Relaxed crystal structures

Rb2NaRhBr6 (P-3m1), relaxed in r2SCAN+rVV10:
{"group": "P-3m1", "cell": {"a": 7.311, "c": 6.775}, "sites": [["Rb", "2d", "1/3", "2/3", 0.2985], ["Na", "1a", 0, 0, 0], ["Rh", "1b", 0, 0, 0.5], ["Br", "6i", 0.1627, 0.8373, 0.7115]]}

Rb2PdBr6 (Fm-3m), relaxed in r2SCAN+rVV10:
{"group": "Fm-3m", "cell": {"a": 10.308}, "sites": [["Rb", "8c", 0.25, 0.25, 0.25], ["Pd", "4a", 0, 0, 0], ["Br", "24e", 0.241, 0, 0]]}

Rb2PdBr6 (Fm-3m), relaxed in r2SCAN:
{"group": "Fm-3m", "cell": {"a": 10.475}, "sites": [["Rb", "8c", 0.25, 0.25, 0.25], ["Pd", "4a", 0, 0, 0], ["Br", "24e", 0.2377, 0, 0]]}

RbAgBr4 (P21/c), relaxed in r2SCAN+rVV10:
{"group": "P2_1/c", "cell": {"a": 7.391, "b": 6.037, "c": 10.132, "beta": 121.41}, "sites": [["Rb", "2d", 0.5, 0.5, 0], ["Ag", "2a", 0, 0, 0], ["Br", "4e", 0.9592, 0.3105, 0.8251], ["Br", "4e", 0.3866, 0.0126, 0.1207]]}

RbAuBr4 (C2/c), relaxed in r2SCAN+rVV10:
{"group": "I2/a", "cell": {"a": 14.897, "b": 6.058, "c": 10.292, "beta": 122.62}, "sites": [["Rb", "4e", 0.25, 0.5093, 0], ["Au", "4a", 0, 0, 0], ["Br", "8f", 0.981, 0.3051, 0.829], ["Br", "8f", 0.1929, 0.0045, 0.12]]}

RbNbBr6 (R-3), relaxed in r2SCAN+rVV10:
{"group": "R-3", "cell": {"a": 9.886, "c": 8.94}, "sites": [["Rb", "3b", 0, 0, 0.5], ["Nb", "3a", 0, 0, 0], ["Br", "18f", 0.1759, 0.2297, 0.164]]}

RbSbBr6 (R-3), relaxed in r2SCAN+rVV10:
{"group": "R-3", "cell": {"a": 10.077, "c": 8.874}, "sites": [["Rb", "3b", 0, 0, 0.5], ["Sb", "3a", 0, 0, 0], ["Br", "18f", 0.1728, 0.2293, 0.1713]]}

RbAuBr3Cl (C2), relaxed in r2SCAN+rVV10:
{"group": "I2", "cell": {"a": 14.568, "b": 5.958, "c": 10.093, "beta": 121.34}, "sites": [["Rb", "2a", 0, 0.509, 0], ["Rb", "2b", 0.5, 0.4677, 0], ["Au", "4c", 0.7431, -0.0045, -0.0035], ["Br", "4c", 0.7251, 0.3095, 0.826], ["Br", "4c", 0.7634, 0.6822, 0.1682], ["Br", "4c", 0.9371, 0.0062, 0.1178], ["Cl", "4c", 0.5581, 0.9809, 0.8796]]}

RbAu2Br7 (C2), relaxed in r2SCAN+rVV10:
{"group": "I2", "cell": {"a": 17.988, "b": 4.496, "c": 8.227, "beta": 96.98}, "sites": [["Rb", "2b", 0, 0.152, 0.5], ["Au", "4c", 0.1114, 0.6659, 0.0246], ["Br", "2a", 0, 0.0169, 0], ["Br", "4c", 0.2189, 0.3402, 0.056], ["Br", "4c", 0.1209, 0.6801, 0.7313], ["Br", "4c", 0.1087, 0.6338, 0.3218]]}

RbAu2Br7 (C2), relaxed in r2SCAN+rVV10:
{"group": "C2", "cell": {"a": 12.327, "b": 5.571, "c": 10.938, "beta": 114.34}, "sites": [["Rb", "2b", 0, 0.48, 0.5], ["Au", "4c", 0.106, 0.8126, 0.1868], ["Br", "2a", 0, 0.0951, 0], ["Br", "4c", 0.0008, 0.9814, 0.3155], ["Br", "4c", 0.1935, 0.6131, 0.0513], ["Br", "4c", 0.2275, 0.5667, 0.3782]]}

RbAu2Br7 (C2), relaxed in r2SCAN+rVV10:
{"group": "C2", "cell": {"a": 14.751, "b": 4.943, "c": 10.451, "beta": 120.81}, "sites": [["Rb", "2a", 0, 0, 0], ["Au", "4c", 0.1043, 0.5443, 0.7004], ["Br", "2b", 0, 0.8874, 0.5], ["Br", "4c", 0.0444, 0.5012, 0.2576], ["Br", "4c", 0.197, 0.1865, 0.8807], ["Br", "4c", 0.2458, 0.0964, 0.335]]}

RbAu2IBr6 (P1), relaxed in r2SCAN+rVV10:
{"group": "P1", "cell": {"a": 8.048, "b": 4.867, "c": 10.521, "alpha": 90.45, "beta": 118.6, "gamma": 71.06}, "sites": [["Rb", "1a", 0, 0.48, 0.5], ["Au", "1a", 0.1674, 0.9521, 0.1891], ["Au", "1a", 0.759, 0.1505, 0.7893], ["Br", "1a", -0.0455, 0.3991, -0.0115], ["Br", "1a", 0.879, 0.0442, 0.2353], ["Br", "1a", 0.0494, 0.9561, 0.7486], ["I", "1a", 0.4783, 0.8682, 0.1527], ["Br", "1a", 0.4688, 0.3498, 0.8265], ["Br", "1a", 0.3587, 0.5035, 0.3727], ["Br", "1a", 0.5834, 0.8809, 0.609]]}
